Relaxed surfaces of STc2Br2Cl4 (C2/m)

Miller indices refer to the conventional cell with roughly a = 11.6 Å, b = 3.6 Å, c = 10.3 Å, beta = 93.2°. A slab's termination, or an adsorbate's site, needn't be the most stable one. Unless it was free, the lattice is the bulk crystal's, which may come from another functional.

A (111) slab (10 Br, 20 Cl, 5 S and 10 Tc atoms, net moment 4 μB), relaxed in r2SCAN+rVV10 with the first 15 atoms held:
45
Lattice="6.2164 0 0 0.5262 10.9616 0 0 0 29.5359" pbc="T T F"
Cl 3.371 1.056 12.537
Cl 2.431 8.885 12.943
Br 1.403 5.718 13.469
Cl 0.15 2.101 13.78
Tc 0.417 7.953 13.902
S 5.802 9.94 14.302
Tc 4.445 0.967 14.702
Cl 4.713 6.819 14.824
Br 3.459 3.201 15.136
Cl 2.431 0.034 15.662
Cl 1.491 7.864 16.067
Br 0.463 4.697 16.593
Cl 5.426 1.079 16.904
Tc 5.693 6.931 17.027
S 4.862 8.919 17.427
Br 3.243 10.833 6.75
Br 3.638 3.995 7.673
S 0.416 1.795 8.009
Cl 0.316 5.161 8.3
Cl 0.634 8.946 8.417
Tc 1.857 10.875 8.765
Tc 5.482 3.343 9.177
Cl 3.997 1.592 9.656
Cl 3.647 9.59 9.842
Br 2.371 6.645 10.293
Tc 1.558 8.879 10.636
Cl 1.052 3.242 10.825
S 0.322 0.161 10.889
Br 4.364 4.295 11.444
Tc 5.4 1.97 11.501
Cl 5.752 7.954 11.65
Tc 4.07 10.815 17.926
Cl 3.824 5.867 18.087
Cl 2.042 9.811 18.581
Br 2.372 1.785 19.222
Cl 0.536 6.886 19.173
Cl 4.999 0.06 19.721
Br 5.635 3.863 20.248
Tc 4.718 6.087 20.438
Tc 3.376 10.401 20.541
S 3.969 8.359 20.661
Cl 2.782 5.253 21.253
Cl 1.412 10.19 21.728
Cl 5.727 6.475 22.426
Br 3.642 0.567 22.529

A (110) slab (10 Br, 20 Cl, 5 S and 10 Tc atoms, net moment 4 μB), relaxed in r2SCAN+rVV10 with the first 15 atoms held:
45
Lattice="6.2164 0 0 -0.4139 10.4198 0 0 0 30.42" pbc="T T F"
Tc 5.693 8.366 12.574
Br 0.463 6.104 12.83
Cl 2.431 1.377 13.34
Cl 3.773 7.561 13.794
Cl 5.426 2.747 14.212
Cl 0.551 8.93 14.666
Br 2.519 4.203 15.175
Tc 3.505 1.942 15.431
S 3.922 10.345 15.646
Tc 4.753 8.329 15.861
Br 5.739 6.067 16.117
Cl 1.491 1.34 16.626
Cl 2.833 7.524 17.08
Cl 4.486 2.71 17.499
Cl 5.827 8.893 17.953
Cl 5.343 7.913 7.229
Br 3.604 2.541 7.482
Cl 2.026 9.536 7.824
Cl 0.226 3.667 8.32
S 5.952 0.322 9.006
Tc 0.323 8.61 9.007
Br 1.524 6.521 9.12
Tc 5.09 2.231 9.41
Cl 3.194 1.084 10.298
Cl 4.736 7.684 10.489
Br 3.801 4.081 10.945
Cl 0.375 2.61 11.263
Cl 1.401 8.977 11.318
Tc 4.517 1.855 12.073
S 4.853 10.333 12.442
Tc 2.604 1.862 18.797
Br 1.517 4.152 19.063
Tc 3.862 8.123 19.236
S 2.887 10.232 19.238
Br 4.83 5.927 19.447
Cl 0.564 1.22 19.795
Cl 1.87 7.291 20.247
Cl 4.061 2.668 20.413
Tc 1.88 2.64 21.269
Cl 4.925 8.716 21.333
Tc 2.682 9.238 21.42
S 2.529 0.754 22.324
Cl -0.017 2.854 22.55
Br 2.739 4.476 22.647
Br 2.146 8.117 23.505
